Relaxed structures from a DFT study of cyclo[CCCHCHCH] adsorbed on Al-terminated Al3Ti(110)

They can include metastable forms and reference structures, such as a clean host or a free molecule. Learned potentials proposed many of the starting structures, and made any amorphous part.

A slab (Al66C5H3Ti18), relaxed in rev-vdW-DF2 with the first 48 atoms held:
92
Lattice="10.842 0 0 -2.7105 12.9145 0 0 0 25" pbc="T T F"
Al 1.355 2.152 6
Al 4.066 2.152 6
Al 6.776 2.152 6
Al 9.487 2.152 6
Al -1.355 6.457 6
Al 1.355 6.457 6
Al 4.066 6.457 6
Al 6.776 6.457 6
Al -1.355 10.762 6
Al 1.355 10.762 6
Al 4.066 10.762 6
Al 6.776 10.762 6
Al 0 0 7.355
Ti 2.711 0 7.355
Al 5.421 0 7.355
Ti 8.132 0 7.355
Ti 0 4.305 7.355
Al 2.71 4.305 7.355
Ti 5.421 4.305 7.355
Al 8.132 4.305 7.355
Al 0 8.61 7.355
Ti 2.711 8.61 7.355
Al 5.421 8.61 7.355
Ti 8.131 8.61 7.355
Al 1.355 2.152 8.71
Al 4.066 2.152 8.71
Al 6.776 2.152 8.71
Al 9.487 2.152 8.71
Al -1.355 6.457 8.71
Al 1.355 6.457 8.71
Al 4.066 6.457 8.71
Al 6.776 6.457 8.71
Al -1.355 10.762 8.71
Al 1.355 10.762 8.71
Al 4.066 10.762 8.71
Al 6.776 10.762 8.71
Ti 0 0 10.066
Al 2.711 0 10.066
Ti 5.421 0 10.066
Al 8.132 0 10.066
Al 0 4.305 10.066
Ti 2.71 4.305 10.066
Al 5.421 4.305 10.066
Ti 8.132 4.305 10.066
Ti 0 8.61 10.066
Al 2.711 8.61 10.066
Ti 5.421 8.61 10.066
Al 8.131 8.61 10.066
Al 1.348 2.158 11.409
Al 4.061 2.15 11.397
Al 6.78 2.151 11.395
Al 9.501 2.165 11.437
Al -1.341 6.445 11.436
Al 1.347 6.451 11.412
Al 4.061 6.46 11.4
Al 6.78 6.459 11.394
Al -1.352 10.762 11.409
Al 1.357 10.754 11.411
Al 4.071 10.762 11.412
Al 6.783 10.77 11.409
Ti 5.421 4.305 12.74
Ti 2.723 0.016 12.801
Ti 8.148 0.03 12.807
Ti 0.006 4.304 12.765
Al 8.084 4.303 12.801
Ti 2.724 8.587 12.803
Ti 8.147 8.587 12.805
Al 2.749 4.307 12.856
Al 0.015 0.104 13.042
Al 0.013 8.508 13.043
Al 5.438 8.619 12.976
Al 2.724 12.904 12.977
Al 4.111 2.169 14.048
Al 6.753 2.184 14.049
Al 6.755 6.428 14.046
Al -1.34 10.764 14.048
Al 1.463 2.249 14.077
Al 9.393 2.236 14.125
Al 1.463 6.361 14.08
Al 4.112 6.441 14.052
Al 9.393 6.373 14.123
Al 1.361 10.748 14.057
Al 4.079 10.761 14.068
Al 6.8 10.776 14.056
C -0.197 3.573 15.05
C -0.197 5.038 15.051
C 0.739 3.165 16.096
C 0.74 5.445 16.098
H 0.809 2.156 16.517
H 0.81 6.452 16.52
C 1.288 4.304 16.713
H 1.97 4.303 17.561

A slab (Al66C5H3Ti18), relaxed in rev-vdW-DF2 with the first 48 atoms held:
92
Lattice="10.842 0 0 -2.7105 12.9145 0 0 0 25" pbc="T T F"
Al 1.355 2.152 6
Al 4.066 2.152 6
Al 6.776 2.152 6
Al 9.487 2.152 6
Al -1.355 6.457 6
Al 1.355 6.457 6
Al 4.066 6.457 6
Al 6.776 6.457 6
Al -1.355 10.762 6
Al 1.355 10.762 6
Al 4.066 10.762 6
Al 6.776 10.762 6
Al 0 0 7.355
Ti 2.711 0 7.355
Al 5.421 0 7.355
Ti 8.132 0 7.355
Ti 0 4.305 7.355
Al 2.71 4.305 7.355
Ti 5.421 4.305 7.355
Al 8.132 4.305 7.355
Al 0 8.61 7.355
Ti 2.711 8.61 7.355
Al 5.421 8.61 7.355
Ti 8.131 8.61 7.355
Al 1.355 2.152 8.71
Al 4.066 2.152 8.71
Al 6.776 2.152 8.71
Al 9.487 2.152 8.71
Al -1.355 6.457 8.71
Al 1.355 6.457 8.71
Al 4.066 6.457 8.71
Al 6.776 6.457 8.71
Al -1.355 10.762 8.71
Al 1.355 10.762 8.71
Al 4.066 10.762 8.71
Al 6.776 10.762 8.71
Ti 0 0 10.066
Al 2.711 0 10.066
Ti 5.421 0 10.066
Al 8.132 0 10.066
Al 0 4.305 10.066
Ti 2.71 4.305 10.066
Al 5.421 4.305 10.066
Ti 8.132 4.305 10.066
Ti 0 8.61 10.066
Al 2.711 8.61 10.066
Ti 5.421 8.61 10.066
Al 8.131 8.61 10.066
Al 1.353 2.166 11.388
Al 6.781 2.158 11.36
Al 9.483 2.161 11.409
Al -1.347 6.457 11.412
Al 1.365 6.456 11.408
Al 4.081 6.457 11.409
Al 6.785 6.454 11.412
Al 1.335 10.742 11.449
Al -1.352 10.781 11.389
Al 4.071 10.758 11.394
Al 6.777 10.759 11.407
Al 4.07 2.132 11.468
Ti 2.687 0.013 12.76
Ti 8.123 0.005 12.777
Ti -0.005 4.317 12.773
Ti 5.425 4.28 12.802
Ti 2.741 8.618 12.798
Ti 8.164 8.628 12.794
Al 10.818 0.042 12.898
Al 0.008 8.585 12.93
Al 5.463 8.586 12.943
Al 2.733 12.856 12.879
Al 2.7 4.339 12.972
Al 8.139 4.337 12.955
Al 1.325 2.198 14.035
Al 6.805 2.174 13.975
Al 4.18 10.725 14.048
Al -1.325 10.777 13.994
Al 9.489 2.173 14.063
Al -1.341 6.465 14.072
Al 1.362 6.47 14.07
Al 4.084 6.452 14.07
Al 6.794 6.46 14.073
Al 6.829 10.798 14.055
Al 4.014 2.189 14.239
Al 1.502 10.502 14.23
C 1.366 12.665 14.535
C 0.102 11.969 14.898
C 4.46 0.533 15.724
H 5.497 0.771 15.971
C -0.196 12.354 16.265
C 3.481 0.297 16.742
H -1.064 12.003 16.824
H 3.51 0.733 17.741
